Relaxed structures from a DFT study of the reaction C (adatom) + As (top layer) → C (top layer) + As (adatom) (incorporation of an adatom) on clean Si(001)-2×1, with its top layer of As

They can include metastable forms and reference structures, such as a clean host or a free molecule. Learned potentials proposed many of the starting structures, and made any amorphous part.

A slab (As16CH32Si96), relaxed in r2SCAN+rVV10 with the first 64 atoms held:
145
Lattice="15.3748 0 0 0 15.3748 0 0 0 22.5" pbc="T T F"
H 1.922 0.789 6
H 5.766 0.789 6
H 9.609 0.789 6
H 13.453 0.789 6
H 1.922 3.055 6
H 5.766 3.055 6
H 9.609 3.055 6
H 13.453 3.055 6
H 1.922 4.633 6
H 5.766 4.633 6
H 9.609 4.633 6
H 13.453 4.633 6
H 1.922 6.899 6
H 5.766 6.899 6
H 9.609 6.899 6
H 13.453 6.899 6
H 1.922 8.476 6
H 5.766 8.476 6
H 9.609 8.476 6
H 13.453 8.476 6
H 1.922 10.742 6
H 5.766 10.742 6
H 9.609 10.742 6
H 13.453 10.742 6
H 1.922 12.32 6
H 5.766 12.32 6
H 9.609 12.32 6
H 13.453 12.32 6
H 1.922 14.586 6
H 5.766 14.586 6
H 9.609 14.586 6
H 13.453 14.586 6
Si 1.922 1.922 6.968
Si 5.766 1.922 6.968
Si 9.609 1.922 6.968
Si 13.453 1.922 6.968
Si 1.922 5.766 6.968
Si 5.766 5.766 6.968
Si 9.609 5.766 6.968
Si 13.453 5.766 6.968
Si 1.922 9.609 6.968
Si 5.766 9.609 6.968
Si 9.609 9.609 6.968
Si 13.453 9.609 6.968
Si 1.922 13.453 6.968
Si 5.766 13.453 6.968
Si 9.609 13.453 6.968
Si 13.453 13.453 6.968
Si 0 1.922 8.327
Si 3.844 1.922 8.327
Si 7.687 1.922 8.327
Si 11.531 1.922 8.327
Si 0 5.766 8.327
Si 3.844 5.766 8.327
Si 7.687 5.766 8.327
Si 11.531 5.766 8.327
Si 0 9.609 8.327
Si 3.844 9.609 8.327
Si 7.687 9.609 8.327
Si 11.531 9.609 8.327
Si 0 13.453 8.327
Si 3.844 13.453 8.327
Si 7.687 13.453 8.327
Si 11.531 13.453 8.327
Si 7.645 0 9.679
Si 11.589 0 9.674
Si 15.34 0.001 9.68
Si 3.853 3.833 9.663
Si 7.633 3.841 9.676
Si 11.555 3.849 9.694
Si 15.312 3.846 9.689
Si 3.909 7.689 9.705
Si 7.643 7.688 9.693
Si 11.554 7.683 9.704
Si 15.333 7.687 9.689
Si 3.904 11.529 9.687
Si 7.635 11.536 9.673
Si 11.597 11.536 9.671
Si 15.349 11.532 9.682
Si 3.889 15.373 9.681
Si 9.622 0.012 10.906
Si 1.902 3.84 10.934
Si 9.584 3.867 10.949
Si 1.929 7.687 10.936
Si 1.94 11.525 10.935
Si 9.618 11.576 10.88
Si 1.927 15.37 10.934
Si 9.586 7.695 10.977
Si 13.465 0.011 11.143
Si 5.728 3.784 11.097
Si 13.473 11.543 11.145
Si 5.767 15.353 11.146
Si 13.431 3.861 11.167
Si 5.797 7.676 11.201
Si 13.446 7.693 11.159
Si 5.78 11.503 11.167
Si 1.92 1.917 12.229
Si 9.619 1.922 12.208
Si 1.893 5.762 12.23
Si 1.97 9.606 12.238
Si 9.665 9.684 12.183
Si 1.941 13.448 12.23
Si 9.633 13.475 12.206
Si 9.519 5.767 12.297
Si 5.712 5.664 12.512
Si 5.761 1.894 12.558
Si 13.455 1.927 12.567
Si 13.407 5.786 12.6
Si 5.876 9.61 12.645
Si 13.5 9.626 12.562
Si 5.782 13.437 12.564
Si 13.479 13.468 12.558
Si 7.87 1.828 13.717
Si 0.171 1.918 13.746
Si 3.672 1.913 13.743
Si 11.36 1.928 13.734
Si 3.653 5.741 13.73
Si 0.212 9.611 13.744
Si 11.409 9.716 13.711
Si 3.691 13.446 13.747
Si 0.191 13.451 13.744
Si 7.888 13.477 13.723
Si 11.387 13.495 13.721
Si 7.729 5.412 13.771
Si 0.148 5.769 13.754
Si 11.281 5.772 13.784
Si 3.732 9.603 13.751
Si 8.031 9.786 13.832
C 8.716 8.282 14.718
As 7.175 7.315 15.012
As 10.589 7.858 15.039
As 10.899 0.014 15.163
As 8.335 3.625 15.222
As 0.633 3.839 15.174
As 3.19 3.834 15.17
As 10.883 3.812 15.201
As 0.664 7.689 15.173
As 3.227 7.67 15.163
As 0.665 11.531 15.175
As 3.222 11.526 15.175
As 10.972 11.61 15.177
As 8.419 11.677 15.221
As 8.338 15.345 15.158
As 0.651 15.371 15.173
As 3.208 15.369 15.172

A slab (As16CH32Si96), relaxed in r2SCAN+rVV10 with the first 64 atoms held:
145
Lattice="15.3748 0 0 0 15.3748 0 0 0 22.5" pbc="T T F"
H 1.922 0.789 6
H 5.766 0.789 6
H 9.609 0.789 6
H 13.453 0.789 6
H 1.922 3.055 6
H 5.766 3.055 6
H 9.609 3.055 6
H 13.453 3.055 6
H 1.922 4.633 6
H 5.766 4.633 6
H 9.609 4.633 6
H 13.453 4.633 6
H 1.922 6.899 6
H 5.766 6.899 6
H 9.609 6.899 6
H 13.453 6.899 6
H 1.922 8.476 6
H 5.766 8.476 6
H 9.609 8.476 6
H 13.453 8.476 6
H 1.922 10.742 6
H 5.766 10.742 6
H 9.609 10.742 6
H 13.453 10.742 6
H 1.922 12.32 6
H 5.766 12.32 6
H 9.609 12.32 6
H 13.453 12.32 6
H 1.922 14.586 6
H 5.766 14.586 6
H 9.609 14.586 6
H 13.453 14.586 6
Si 1.922 1.922 6.968
Si 5.766 1.922 6.968
Si 9.609 1.922 6.968
Si 13.453 1.922 6.968
Si 1.922 5.766 6.968
Si 5.766 5.766 6.968
Si 9.609 5.766 6.968
Si 13.453 5.766 6.968
Si 1.922 9.609 6.968
Si 5.766 9.609 6.968
Si 9.609 9.609 6.968
Si 13.453 9.609 6.968
Si 1.922 13.453 6.968
Si 5.766 13.453 6.968
Si 9.609 13.453 6.968
Si 13.453 13.453 6.968
Si 0 1.922 8.327
Si 3.844 1.922 8.327
Si 7.687 1.922 8.327
Si 11.531 1.922 8.327
Si 0 5.766 8.327
Si 3.844 5.766 8.327
Si 7.687 5.766 8.327
Si 11.531 5.766 8.327
Si 0 9.609 8.327
Si 3.844 9.609 8.327
Si 7.687 9.609 8.327
Si 11.531 9.609 8.327
Si 0 13.453 8.327
Si 3.844 13.453 8.327
Si 7.687 13.453 8.327
Si 11.531 13.453 8.327
Si 3.888 0 9.685
Si 7.642 0 9.685
Si 11.575 0 9.682
Si 15.33 0 9.682
Si 3.853 3.845 9.687
Si 7.678 3.845 9.688
Si 11.542 3.841 9.675
Si 15.364 3.841 9.675
Si 3.885 7.688 9.692
Si 7.647 7.688 9.692
Si 11.565 7.688 9.682
Si 15.341 7.688 9.682
Si 3.856 11.528 9.693
Si 7.675 11.527 9.693
Si 11.541 11.535 9.675
Si 15.364 11.535 9.674
Si 1.92 0.001 10.931
Si 9.611 0 10.931
Si 1.912 3.901 11.01
Si 9.619 3.9 11.01
Si 1.923 7.689 10.958
Si 9.609 7.689 10.957
Si 1.911 11.475 11.009
Si 9.619 11.473 11.01
Si 13.453 0.001 11.148
Si 5.765 3.791 11.079
Si 13.453 3.774 11.053
Si 13.453 7.688 11.118
Si 5.765 11.571 11.096
Si 13.453 11.603 11.051
Si 5.766 7.681 11.152
Si 5.765 15.372 11.159
Si 1.917 1.928 12.233
Si 9.615 1.927 12.234
Si 1.916 13.449 12.232
Si 9.614 13.448 12.232
Si 13.454 5.667 12.402
Si 1.895 5.846 12.361
Si 9.64 5.846 12.361
Si 1.901 9.532 12.362
Si 9.629 9.53 12.363
Si 13.452 9.71 12.4
Si 5.767 5.672 12.463
Si 5.764 9.684 12.483
Si 5.766 1.922 12.567
Si 13.453 1.919 12.552
Si 5.765 13.451 12.57
Si 13.453 13.457 12.552
Si 0.162 1.926 13.742
Si 3.668 1.92 13.749
Si 7.864 1.919 13.749
Si 11.37 1.925 13.742
Si 0 5.765 13.746
Si 11.535 5.764 13.747
Si -0.001 9.612 13.744
Si 11.531 9.611 13.744
Si 0.161 13.453 13.741
Si 3.665 13.462 13.747
Si 7.865 13.46 13.748
Si 11.369 13.452 13.74
Si 3.781 5.682 13.755
Si 7.756 5.679 13.751
Si 3.767 9.67 13.763
Si 7.761 9.666 13.763
As 12.152 7.689 15.144
As 14.755 7.689 15.144
As 0.634 0.002 15.173
As 3.191 0.004 15.174
As 8.341 0.002 15.175
As 10.898 0.001 15.172
As 3.179 3.827 15.189
As 8.353 3.826 15.188
As 0.605 3.854 15.166
As 10.928 3.853 15.166
C 5.752 7.011 15.245
As 4.012 7.646 15.167
As 7.493 7.639 15.161
As 0.604 11.524 15.163
As 10.926 11.523 15.163
As 3.176 11.555 15.179
As 8.355 11.552 15.179

A slab (As16CH32Si96), relaxed in r2SCAN+rVV10 with the first 64 atoms held:
145
Lattice="15.3748 0 0 0 15.3748 0 0 0 22.5" pbc="T T F"
H 1.922 0.789 6
H 5.766 0.789 6
H 9.609 0.789 6
H 13.453 0.789 6
H 1.922 3.055 6
H 5.766 3.055 6
H 9.609 3.055 6
H 13.453 3.055 6
H 1.922 4.633 6
H 5.766 4.633 6
H 9.609 4.633 6
H 13.453 4.633 6
H 1.922 6.899 6
H 5.766 6.899 6
H 9.609 6.899 6
H 13.453 6.899 6
H 1.922 8.476 6
H 5.766 8.476 6
H 9.609 8.476 6
H 13.453 8.476 6
H 1.922 10.742 6
H 5.766 10.742 6
H 9.609 10.742 6
H 13.453 10.742 6
H 1.922 12.32 6
H 5.766 12.32 6
H 9.609 12.32 6
H 13.453 12.32 6
H 1.922 14.586 6
H 5.766 14.586 6
H 9.609 14.586 6
H 13.453 14.586 6
Si 1.922 1.922 6.968
Si 5.766 1.922 6.968
Si 9.609 1.922 6.968
Si 13.453 1.922 6.968
Si 1.922 5.766 6.968
Si 5.766 5.766 6.968
Si 9.609 5.766 6.968
Si 13.453 5.766 6.968
Si 1.922 9.609 6.968
Si 5.766 9.609 6.968
Si 9.609 9.609 6.968
Si 13.453 9.609 6.968
Si 1.922 13.453 6.968
Si 5.766 13.453 6.968
Si 9.609 13.453 6.968
Si 13.453 13.453 6.968
Si 0 1.922 8.327
Si 3.844 1.922 8.327
Si 7.687 1.922 8.327
Si 11.531 1.922 8.327
Si 0 5.766 8.327
Si 3.844 5.766 8.327
Si 7.687 5.766 8.327
Si 11.531 5.766 8.327
Si 0 9.609 8.327
Si 3.844 9.609 8.327
Si 7.687 9.609 8.327
Si 11.531 9.609 8.327
Si 0 13.453 8.327
Si 3.844 13.453 8.327
Si 7.687 13.453 8.327
Si 11.531 13.453 8.327
Si 3.887 0 9.682
Si 7.643 0 9.682
Si 11.576 0 9.682
Si 15.332 0 9.683
Si 3.881 3.839 9.674
Si 7.653 3.847 9.691
Si 11.565 3.847 9.691
Si 15.337 3.839 9.675
Si 3.889 7.687 9.684
Si 7.651 7.687 9.693
Si 11.568 7.687 9.693
Si 15.33 7.687 9.684
Si 3.881 11.535 9.675
Si 7.651 11.53 9.687
Si 11.567 11.53 9.687
Si 15.338 11.535 9.675
Si 1.922 0 10.931
Si 1.921 3.841 10.93
Si 1.922 7.687 10.931
Si 1.922 11.533 10.931
Si 9.609 15.372 10.928
Si 9.609 3.874 10.97
Si 9.609 7.687 10.967
Si 9.609 11.516 10.96
Si 5.764 0 11.149
Si 13.455 0 11.149
Si 5.755 3.829 11.131
Si 13.463 3.83 11.131
Si 5.756 11.547 11.13
Si 13.463 11.547 11.13
Si 5.767 7.686 11.153
Si 13.452 7.686 11.153
Si 1.922 1.921 12.228
Si 9.609 1.921 12.224
Si 1.921 5.763 12.224
Si 1.923 9.61 12.225
Si 1.922 13.454 12.228
Si 9.609 13.454 12.235
Si 9.608 5.789 12.312
Si 9.61 9.597 12.288
Si 5.746 5.737 12.54
Si 13.471 5.738 12.541
Si 5.743 9.636 12.537
Si 13.478 9.636 12.536
Si 5.764 1.92 12.565
Si 13.455 1.92 12.565
Si 5.765 13.456 12.564
Si 13.454 13.456 12.565
Si 0.171 1.92 13.743
Si 3.672 1.92 13.743
Si 7.86 1.903 13.74
Si 11.358 1.903 13.74
Si 0.173 5.76 13.737
Si 3.67 5.759 13.736
Si 0.175 9.615 13.738
Si 3.671 9.614 13.738
Si 0.171 13.453 13.742
Si 3.674 13.453 13.742
Si 7.854 13.456 13.749
Si 11.364 13.457 13.749
Si 7.789 5.687 13.767
Si 11.427 5.689 13.767
Si 7.808 9.687 13.761
Si 11.414 9.69 13.758
As 0.644 -0.001 15.17
As 3.201 -0.001 15.17
As 0.643 3.843 15.169
As 3.2 3.842 15.169
As 8.329 3.792 15.191
As 10.889 3.793 15.19
As 0.641 7.687 15.16
As 3.203 7.686 15.16
As 7.874 7.712 15.175
As 11.331 7.716 15.173
As 0.644 11.532 15.169
As 3.201 11.532 15.169
As 8.334 11.559 15.196
As 10.885 11.558 15.196
As 8.331 15.371 15.173
As 10.888 15.372 15.173
C 9.602 8.362 15.287

A slab (As16CH32Si96), relaxed in r2SCAN+rVV10 with the first 64 atoms held:
145
Lattice="15.3748 0 0 0 15.3748 0 0 0 22.5" pbc="T T F"
H 1.922 0.789 6
H 5.766 0.789 6
H 9.609 0.789 6
H 13.453 0.789 6
H 1.922 3.055 6
H 5.766 3.055 6
H 9.609 3.055 6
H 13.453 3.055 6
H 1.922 4.633 6
H 5.766 4.633 6
H 9.609 4.633 6
H 13.453 4.633 6
H 1.922 6.899 6
H 5.766 6.899 6
H 9.609 6.899 6
H 13.453 6.899 6
H 1.922 8.476 6
H 5.766 8.476 6
H 9.609 8.476 6
H 13.453 8.476 6
H 1.922 10.742 6
H 5.766 10.742 6
H 9.609 10.742 6
H 13.453 10.742 6
H 1.922 12.32 6
H 5.766 12.32 6
H 9.609 12.32 6
H 13.453 12.32 6
H 1.922 14.586 6
H 5.766 14.586 6
H 9.609 14.586 6
H 13.453 14.586 6
Si 1.922 1.922 6.968
Si 5.766 1.922 6.968
Si 9.609 1.922 6.968
Si 13.453 1.922 6.968
Si 1.922 5.766 6.968
Si 5.766 5.766 6.968
Si 9.609 5.766 6.968
Si 13.453 5.766 6.968
Si 1.922 9.609 6.968
Si 5.766 9.609 6.968
Si 9.609 9.609 6.968
Si 13.453 9.609 6.968
Si 1.922 13.453 6.968
Si 5.766 13.453 6.968
Si 9.609 13.453 6.968
Si 13.453 13.453 6.968
Si 0 1.922 8.327
Si 3.844 1.922 8.327
Si 7.687 1.922 8.327
Si 11.531 1.922 8.327
Si 0 5.766 8.327
Si 3.844 5.766 8.327
Si 7.687 5.766 8.327
Si 11.531 5.766 8.327
Si 0 9.609 8.327
Si 3.844 9.609 8.327
Si 7.687 9.609 8.327
Si 11.531 9.609 8.327
Si 0 13.453 8.327
Si 3.844 13.453 8.327
Si 7.687 13.453 8.327
Si 11.531 13.453 8.327
Si 7.645 0 9.679
Si 11.589 0 9.674
Si 15.34 0.001 9.68
Si 3.853 3.833 9.663
Si 7.633 3.841 9.676
Si 11.555 3.849 9.694
Si 15.312 3.846 9.689
Si 3.909 7.689 9.705
Si 7.643 7.688 9.693
Si 11.554 7.683 9.704
Si 15.333 7.687 9.69
Si 3.904 11.529 9.687
Si 7.635 11.536 9.673
Si 11.597 11.536 9.67
Si 15.349 11.532 9.682
Si 3.889 15.373 9.681
Si 9.622 0.012 10.907
Si 1.902 3.84 10.934
Si 9.584 3.867 10.948
Si 1.929 7.687 10.936
Si 1.94 11.525 10.935
Si 9.618 11.576 10.88
Si 1.927 15.37 10.934
Si 9.586 7.695 10.977
Si 13.465 0.011 11.143
Si 5.727 3.784 11.096
Si 13.474 11.543 11.145
Si 5.766 15.353 11.146
Si 13.431 3.861 11.167
Si 5.797 7.675 11.201
Si 13.446 7.694 11.159
Si 5.78 11.502 11.167
Si 1.92 1.917 12.229
Si 9.618 1.922 12.208
Si 1.893 5.763 12.23
Si 1.971 9.606 12.238
Si 9.666 9.684 12.183
Si 1.941 13.448 12.23
Si 9.633 13.475 12.206
Si 9.519 5.767 12.297
Si 5.711 5.663 12.512
Si 5.761 1.894 12.558
Si 13.455 1.928 12.567
Si 13.407 5.786 12.6
Si 5.877 9.609 12.646
Si 13.501 9.627 12.562
Si 5.782 13.437 12.564
Si 13.479 13.468 12.558
Si 7.87 1.828 13.717
Si 0.171 1.918 13.746
Si 3.671 1.913 13.743
Si 11.36 1.929 13.734
Si 3.652 5.74 13.731
Si 0.213 9.611 13.744
Si 11.41 9.716 13.711
Si 3.691 13.446 13.747
Si 0.191 13.451 13.744
Si 7.889 13.476 13.724
Si 11.387 13.495 13.721
Si 7.727 5.413 13.77
Si 0.147 5.77 13.754
Si 11.282 5.773 13.784
Si 3.732 9.602 13.752
Si 8.033 9.786 13.832
C 8.719 8.282 14.718
As 7.178 7.316 15.013
As 10.592 7.86 15.042
As 10.899 0.015 15.163
As 8.335 3.626 15.222
As 0.632 3.839 15.173
As 3.188 3.834 15.17
As 10.883 3.812 15.201
As 0.664 7.689 15.173
As 3.226 7.67 15.164
As 0.665 11.531 15.175
As 3.221 11.526 15.175
As 10.973 11.611 15.177
As 8.42 11.676 15.221
As 8.338 15.346 15.158
As 0.651 15.371 15.173
As 3.208 15.369 15.172

A slab (As16CH32Si96), relaxed in r2SCAN+rVV10 with the first 64 atoms held:
145
Lattice="15.3748 0 0 0 15.3748 0 0 0 22.5" pbc="T T F"
H 1.922 0.789 6
H 5.766 0.789 6
H 9.609 0.789 6
H 13.453 0.789 6
H 1.922 3.055 6
H 5.766 3.055 6
H 9.609 3.055 6
H 13.453 3.055 6
H 1.922 4.633 6
H 5.766 4.633 6
H 9.609 4.633 6
H 13.453 4.633 6
H 1.922 6.899 6
H 5.766 6.899 6
H 9.609 6.899 6
H 13.453 6.899 6
H 1.922 8.476 6
H 5.766 8.476 6
H 9.609 8.476 6
H 13.453 8.476 6
H 1.922 10.742 6
H 5.766 10.742 6
H 9.609 10.742 6
H 13.453 10.742 6
H 1.922 12.32 6
H 5.766 12.32 6
H 9.609 12.32 6
H 13.453 12.32 6
H 1.922 14.586 6
H 5.766 14.586 6
H 9.609 14.586 6
H 13.453 14.586 6
Si 1.922 1.922 6.968
Si 5.766 1.922 6.968
Si 9.609 1.922 6.968
Si 13.453 1.922 6.968
Si 1.922 5.766 6.968
Si 5.766 5.766 6.968
Si 9.609 5.766 6.968
Si 13.453 5.766 6.968
Si 1.922 9.609 6.968
Si 5.766 9.609 6.968
Si 9.609 9.609 6.968
Si 13.453 9.609 6.968
Si 1.922 13.453 6.968
Si 5.766 13.453 6.968
Si 9.609 13.453 6.968
Si 13.453 13.453 6.968
Si 0 1.922 8.327
Si 3.844 1.922 8.327
Si 7.687 1.922 8.327
Si 11.531 1.922 8.327
Si 0 5.766 8.327
Si 3.844 5.766 8.327
Si 7.687 5.766 8.327
Si 11.531 5.766 8.327
Si 0 9.609 8.327
Si 3.844 9.609 8.327
Si 7.687 9.609 8.327
Si 11.531 9.609 8.327
Si 0 13.453 8.327
Si 3.844 13.453 8.327
Si 7.687 13.453 8.327
Si 11.531 13.453 8.327
Si 3.889 0.002 9.681
Si 7.645 0 9.679
Si 11.589 0 9.673
Si 15.34 -0.001 9.68
Si 3.904 3.846 9.687
Si 7.635 3.839 9.674
Si 11.597 3.839 9.671
Si 15.349 3.842 9.682
Si 3.909 7.685 9.705
Si 7.643 7.687 9.693
Si 11.554 7.692 9.704
Si 15.333 7.687 9.69
Si 3.853 11.542 9.663
Si 7.633 11.534 9.676
Si 11.555 11.525 9.694
Si 15.312 11.529 9.688
Si 1.927 0.004 10.934
Si 1.94 3.85 10.935
Si 9.618 3.799 10.881
Si 1.929 7.687 10.936
Si 1.902 11.534 10.934
Si 9.584 11.507 10.949
Si 9.623 15.363 10.906
Si 9.586 7.68 10.977
Si 5.767 0.022 11.146
Si 13.473 3.832 11.145
Si 5.727 11.59 11.097
Si 13.465 15.364 11.143
Si 5.78 3.873 11.168
Si 5.797 7.699 11.201
Si 13.446 7.681 11.159
Si 13.431 11.514 11.167
Si 1.94 1.927 12.23
Si 9.633 1.9 12.206
Si 9.666 5.691 12.183
Si 1.97 5.768 12.238
Si 1.893 9.612 12.229
Si 1.92 13.457 12.229
Si 9.618 13.453 12.208
Si 9.519 9.607 12.297
Si 5.712 9.712 12.512
Si 5.782 1.938 12.564
Si 13.479 1.906 12.558
Si 13.501 5.748 12.562
Si 5.877 5.766 12.646
Si 13.407 9.589 12.6
Si 13.455 13.447 12.567
Si 5.76 13.481 12.557
Si 0.191 1.924 13.744
Si 3.691 1.929 13.747
Si 7.888 1.898 13.723
Si 11.387 1.879 13.721
Si 11.411 5.659 13.711
Si 0.213 5.764 13.744
Si 3.652 9.634 13.731
Si 11.359 13.445 13.735
Si 0.171 13.457 13.746
Si 3.671 13.462 13.743
Si 7.87 13.546 13.717
Si 8.033 5.59 13.832
Si 3.732 5.772 13.752
Si 0.148 9.606 13.754
Si 11.282 9.602 13.784
Si 7.727 9.961 13.77
C 8.72 7.092 14.719
As 10.593 7.515 15.042
As 7.179 8.058 15.014
As 0.65 0.004 15.173
As 3.207 0.005 15.172
As 8.337 0.029 15.158
As 8.42 3.698 15.22
As 0.665 3.845 15.175
As 3.222 3.849 15.175
As 10.973 3.764 15.177
As 0.664 7.686 15.173
As 3.226 7.705 15.164
As 0.632 11.536 15.173
As 3.189 11.541 15.17
As 10.883 11.562 15.201
As 8.335 11.748 15.221
As 10.898 15.359 15.163

A slab (As16CH32Si96), relaxed in r2SCAN+rVV10 with the first 64 atoms held:
145
Lattice="15.3748 0 0 0 15.3748 0 0 0 22.5" pbc="T T F"
H 1.922 0.789 6
H 5.766 0.789 6
H 9.609 0.789 6
H 13.453 0.789 6
H 1.922 3.055 6
H 5.766 3.055 6
H 9.609 3.055 6
H 13.453 3.055 6
H 1.922 4.633 6
H 5.766 4.633 6
H 9.609 4.633 6
H 13.453 4.633 6
H 1.922 6.899 6
H 5.766 6.899 6
H 9.609 6.899 6
H 13.453 6.899 6
H 1.922 8.476 6
H 5.766 8.476 6
H 9.609 8.476 6
H 13.453 8.476 6
H 1.922 10.742 6
H 5.766 10.742 6
H 9.609 10.742 6
H 13.453 10.742 6
H 1.922 12.32 6
H 5.766 12.32 6
H 9.609 12.32 6
H 13.453 12.32 6
H 1.922 14.586 6
H 5.766 14.586 6
H 9.609 14.586 6
H 13.453 14.586 6
Si 1.922 1.922 6.968
Si 5.766 1.922 6.968
Si 9.609 1.922 6.968
Si 13.453 1.922 6.968
Si 1.922 5.766 6.968
Si 5.766 5.766 6.968
Si 9.609 5.766 6.968
Si 13.453 5.766 6.968
Si 1.922 9.609 6.968
Si 5.766 9.609 6.968
Si 9.609 9.609 6.968
Si 13.453 9.609 6.968
Si 1.922 13.453 6.968
Si 5.766 13.453 6.968
Si 9.609 13.453 6.968
Si 13.453 13.453 6.968
Si 0 1.922 8.327
Si 3.844 1.922 8.327
Si 7.687 1.922 8.327
Si 11.531 1.922 8.327
Si 0 5.766 8.327
Si 3.844 5.766 8.327
Si 7.687 5.766 8.327
Si 11.531 5.766 8.327
Si 0 9.609 8.327
Si 3.844 9.609 8.327
Si 7.687 9.609 8.327
Si 11.531 9.609 8.327
Si 0 13.453 8.327
Si 3.844 13.453 8.327
Si 7.687 13.453 8.327
Si 11.531 13.453 8.327
Si 3.888 0 9.686
Si 7.642 0 9.689
Si 11.561 0 9.695
Si 15.327 0 9.687
Si 3.895 3.848 9.691
Si 7.631 3.841 9.676
Si 11.576 3.842 9.681
Si 15.335 3.844 9.685
Si 3.884 7.687 9.676
Si 7.652 7.687 9.684
Si 11.587 7.687 9.67
Si 15.336 7.687 9.685
Si 3.895 11.527 9.691
Si 7.631 11.534 9.676
Si 11.576 11.533 9.681
Si 15.335 11.531 9.685
Si 1.92 0 10.933
Si 1.925 3.844 10.935
Si 9.599 3.816 10.907
Si 1.926 7.687 10.934
Si 9.634 7.687 10.915
Si 1.925 11.53 10.935
Si 9.599 11.558 10.907
Si 9.596 0 10.96
Si 5.758 7.687 11.134
Si 13.454 7.687 11.148
Si 5.767 0 11.159
Si 13.445 0 11.159
Si 13.454 3.839 11.153
Si 5.775 3.861 11.172
Si 5.774 11.514 11.172
Si 13.454 11.535 11.153
Si 1.919 1.922 12.23
Si 9.593 5.741 12.179
Si 1.932 5.766 12.231
Si 1.932 9.608 12.231
Si 9.594 9.633 12.18
Si 1.919 13.453 12.23
Si 9.587 1.929 12.251
Si 9.587 13.445 12.251
Si 5.767 1.929 12.573
Si 13.445 1.924 12.58
Si 5.802 5.8 12.582
Si 13.467 5.769 12.566
Si 5.802 9.574 12.582
Si 13.467 9.606 12.566
Si 5.767 13.446 12.573
Si 13.445 13.451 12.58
Si 0.17 1.923 13.748
Si 3.672 1.923 13.742
Si 11.347 5.649 13.696
Si 0.182 5.766 13.749
Si 3.69 5.773 13.74
Si 0.183 9.609 13.749
Si 3.69 9.601 13.741
Si 11.347 9.725 13.697
Si 0.17 13.452 13.747
Si 3.672 13.451 13.743
Si 11.346 1.925 13.758
Si 7.841 1.986 13.776
Si 7.914 5.978 13.756
Si 7.914 9.397 13.756
Si 7.841 13.39 13.776
Si 11.346 13.449 13.759
C 8.443 7.688 14.531
As 10.53 7.687 14.824
As 0.644 0 15.174
As 3.2 0 15.17
As 8.319 0 15.179
As 10.87 0 15.179
As 0.651 3.845 15.175
As 3.209 3.848 15.167
As 10.862 3.846 15.209
As 8.328 3.981 15.199
As 0.65 7.688 15.176
As 3.204 7.687 15.172
As 8.328 11.394 15.198
As 0.652 11.53 15.175
As 3.209 11.527 15.168
As 10.862 11.529 15.21
As 8.928 7.686 16.511
